Relaxed structures: P42/mnm MgF2(110) on Fm-3m LiBr(110)

3 cells of MgF2(110) on 3 of LiBr(110), with [1-10] along [1-1-2]; the film is strained by +3.8% and +2.8% in the plane and −1.1% along its normal. The learned potential PET-MAD placed the film on the substrate, for up to three pairs of terminations. DFT then relaxed up to 6 Å on each side of the interface, with the rest of the substrate held and the rest of the film rigid, and the same atoms of each slab alone.

The interface (30 Br, 72 F, 30 Li and 36 Mg atoms), relaxed in r2SCAN+rVV10:
168
Lattice="3.8478 5.4416 0 -7.6956 5.4416 0 0 0 51.2" pbc="T T F"
Br -5.763 5.436 6.632
Br -1.915 5.436 6.632
Br 1.933 5.436 6.632
Li -1.921 2.721 7.005
Li -5.769 8.163 7.005
Li -1.921 8.163 7.005
Li -7.684 5.448 8.404
Li -3.836 5.448 8.404
Li 0.011 5.448 8.404
Br -3.844 2.724 8.63
Br 0.003 2.724 8.63
Br -3.844 8.165 8.63
Br -5.772 5.437 10.514
Br -1.925 5.437 10.514
Br 1.923 5.437 10.514
Li -1.923 2.723 10.602
Li 1.925 2.723 10.602
Li -1.923 8.165 10.602
Li 0 0 12.425
Br -3.848 2.721 12.425
Br 0 2.721 12.425
Li -3.848 5.442 12.425
Li 0 5.442 12.425
Br -3.848 8.162 12.425
Li -1.924 2.721 14.348
Li 1.924 2.721 14.348
Br -5.772 5.442 14.348
Br -1.924 5.442 14.348
Br 1.924 5.442 14.348
Li -1.924 8.162 14.348
Li 0 0 16.272
Br -3.848 2.721 16.272
Br 0 2.721 16.272
Li -3.848 5.442 16.272
Li 0 5.442 16.272
Br -3.848 8.162 16.272
Li -1.924 2.721 18.196
Li 1.924 2.721 18.196
Br -5.772 5.442 18.196
Br -1.924 5.442 18.196
Br 1.924 5.442 18.196
Li -1.924 8.162 18.196
Br -3.822 2.714 19.94
Li -3.822 5.413 20.034
Li 0.02 5.466 20.129
Li 3.782 5.416 20.153
Br -3.918 8.133 20.156
Br 0.004 2.733 20.263
Li -1.71 8.109 21.775
Br -1.951 5.558 21.87
Br -5.939 5.3 22.035
Li -5.778 8.11 22.181
Li -1.653 2.974 22.333
Br 2.075 5.362 22.269
Li -3.858 5.277 23.421
Br -3.791 2.812 23.55
Li -3.734 10.02 24.12
Li 0.655 5.94 24.34
Br -4.418 7.524 24.4
Br -0.262 3.566 24.516
F 1.419 6.397 25.946
F -3.604 10.232 25.921
F -1.219 8.224 26.09
F -2.488 3.674 27.127
F -4.969 5.47 27.106
F 0.147 1.806 27.195
Mg -0.427 3.756 27.168
F 1.638 3.909 27.198
Mg 2.771 5.616 27.174
F -0.992 5.72 27.169
Mg -5.529 7.419 27.226
Mg 0.177 7.439 27.156
Mg -2.36 9.237 27.202
Mg -2.975 5.622 27.334
F -3.527 7.555 27.365
F 1.494 6.541 28.455
F -1.035 8.366 28.531
F -3.628 10.158 28.464
F -0.442 3.772 29.151
F -3.002 5.564 29.233
F -5.573 7.378 29.184
F -0.322 1.219 30.442
Mg 0.847 2.867 30.433
F 2.017 4.523 30.42
F -0.542 6.332 30.442
Mg 1.491 6.502 30.427
F -3.113 8.155 30.446
Mg -3.637 10.13 30.435
F -2.869 3.027 30.471
Mg -1.702 4.673 30.467
F -5.454 4.855 30.463
Mg -4.282 6.504 30.471
Mg -1.065 8.319 30.456
F -0.428 3.779 31.707
F -2.993 5.592 31.707
F -5.558 7.406 31.707
F 1.495 6.501 32.407
F -1.07 8.315 32.407
F -3.635 10.129 32.407
F 0.098 1.809 33.661
F -2.468 3.623 33.661
Mg -0.429 3.781 33.66
F 1.611 3.939 33.661
F -5.033 5.436 33.661
Mg -2.994 5.595 33.66
Mg 2.778 5.594 33.66
F -0.955 5.752 33.661
Mg -5.559 7.409 33.66
Mg 0.213 7.408 33.66
F -3.52 7.566 33.661
Mg -2.352 9.221 33.66
F 1.496 6.499 34.913
F -1.069 8.313 34.913
F -3.634 10.127 34.913
F -0.428 3.78 35.613
F -2.993 5.594 35.613
F -5.559 7.408 35.613
F -0.313 1.218 36.867
Mg 0.855 2.873 36.866
F -2.878 3.032 36.867
F 2.022 4.529 36.867
Mg -1.711 4.687 36.866
F -5.444 4.846 36.867
F -0.544 6.343 36.867
Mg -4.276 6.501 36.866
Mg 1.495 6.502 36.866
F -3.109 8.157 36.867
Mg -1.07 8.316 36.866
Mg -3.635 10.13 36.866
F -0.428 3.779 38.119
F -2.993 5.592 38.119
F -5.558 7.406 38.119
F 1.495 6.501 38.818
F -1.07 8.315 38.818
F -3.635 10.129 38.818
Mg 2.779 5.594 40.044
Mg 0.213 7.408 40.044
Mg -2.352 9.222 40.044
F 0.096 1.798 40.084
F -2.469 3.612 40.084
Mg -0.428 3.779 40.118
F 1.615 3.946 40.09
F -5.035 5.426 40.084
Mg -2.993 5.593 40.118
F -0.95 5.76 40.09
Mg -5.559 7.407 40.118
F -3.515 7.574 40.09
F 1.496 6.498 41.318
F -1.069 8.312 41.318
F -3.635 10.126 41.318
F -0.428 3.779 42.074
F -2.993 5.593 42.074
F -5.558 7.407 42.074
Mg 1.494 6.5 43.227
Mg -1.071 8.314 43.227
Mg -3.636 10.127 43.227
F -0.355 1.162 43.427
F -2.92 2.976 43.427
F 2.063 4.583 43.421
F -5.485 4.79 43.427
F -0.502 6.396 43.421
F -3.067 8.21 43.421
Mg 0.855 2.871 43.463
Mg -1.71 4.685 43.463
Mg -4.275 6.498 43.463
F -0.426 3.778 44.575
F -2.991 5.591 44.575
F -5.556 7.405 44.575

The strained slab of P42/mnm MgF2(110) alone (72 F and 36 Mg atoms), relaxed in r2SCAN+rVV10:
108
Lattice="3.8478 5.4416 0 -7.6956 5.4416 0 0 0 32" pbc="T T F"
F 1.498 6.495 6.695
F -1.068 8.309 6.695
F -3.633 10.122 6.695
F 0.141 1.854 7.849
F -2.425 3.668 7.849
F 1.572 3.879 7.848
F -4.99 5.482 7.849
Mg 2.78 5.587 7.79
F -0.993 5.693 7.848
Mg 0.215 7.401 7.79
F -3.558 7.506 7.848
Mg -2.35 9.215 7.79
Mg -0.426 3.773 8.034
Mg -2.991 5.587 8.034
Mg -5.557 7.401 8.034
F 1.497 6.494 9.197
F -1.068 8.308 9.197
F -3.633 10.122 9.197
F -0.425 3.774 9.945
F -2.991 5.588 9.945
F -5.556 7.402 9.945
F -0.308 1.221 11.185
Mg 0.857 2.867 11.219
F -2.873 3.034 11.185
F 2.021 4.514 11.186
Mg -1.708 4.681 11.219
F -5.438 4.848 11.185
F -0.544 6.328 11.186
Mg -4.273 6.495 11.219
Mg 1.498 6.495 11.151
F -3.109 8.142 11.186
Mg -1.067 8.309 11.151
Mg -3.632 10.123 11.151
F -0.426 3.774 12.446
F -2.991 5.588 12.446
F -5.556 7.402 12.446
F 1.498 6.497 13.145
F -1.067 8.31 13.145
F -3.633 10.124 13.145
F 0.1 1.804 14.4
F -2.465 3.618 14.4
Mg -0.427 3.776 14.398
F 1.613 3.934 14.399
F -5.031 5.432 14.4
Mg -2.992 5.59 14.398
Mg 2.781 5.589 14.399
F -0.952 5.748 14.399
Mg -5.557 7.404 14.398
Mg 0.215 7.403 14.399
F -3.518 7.562 14.399
Mg -2.35 9.217 14.399
F 1.498 6.495 15.651
F -1.067 8.309 15.651
F -3.632 10.122 15.651
F -0.426 3.776 16.351
F -2.991 5.59 16.351
F -5.556 7.403 16.351
F -0.311 1.213 17.605
Mg 0.857 2.868 17.604
F -2.876 3.027 17.605
F 2.024 4.525 17.606
Mg -1.709 4.682 17.604
F -5.441 4.841 17.605
F -0.541 6.339 17.606
Mg -4.274 6.496 17.604
Mg 1.497 6.497 17.604
F -3.107 8.152 17.606
Mg -1.068 8.311 17.604
Mg -3.633 10.125 17.604
F -0.426 3.774 18.857
F -2.991 5.588 18.857
F -5.556 7.402 18.857
F 1.498 6.497 19.557
F -1.067 8.31 19.557
F -3.633 10.124 19.557
F 0.098 1.794 20.823
F -2.467 3.607 20.823
F 1.617 3.941 20.829
F -5.032 5.421 20.823
Mg 2.781 5.589 20.782
F -0.948 5.755 20.829
Mg 0.216 7.403 20.782
F -3.513 7.569 20.829
Mg -2.35 9.217 20.782
Mg -0.426 3.775 20.856
Mg -2.991 5.588 20.856
Mg -5.556 7.402 20.856
F 1.498 6.494 22.057
F -1.067 8.307 22.057
F -3.632 10.121 22.057
F -0.426 3.775 22.813
F -2.991 5.588 22.813
F -5.556 7.402 22.813
Mg 1.497 6.495 23.965
Mg -1.069 8.309 23.965
Mg -3.634 10.123 23.965
F -0.353 1.157 24.166
Mg 0.858 2.866 24.202
F -2.918 2.971 24.166
F 2.066 4.578 24.159
Mg -1.708 4.68 24.202
F -5.483 4.785 24.166
F -0.5 6.392 24.159
Mg -4.273 6.494 24.202
F -3.065 8.206 24.159
F -0.423 3.773 25.313
F -2.989 5.587 25.313
F -5.554 7.401 25.313
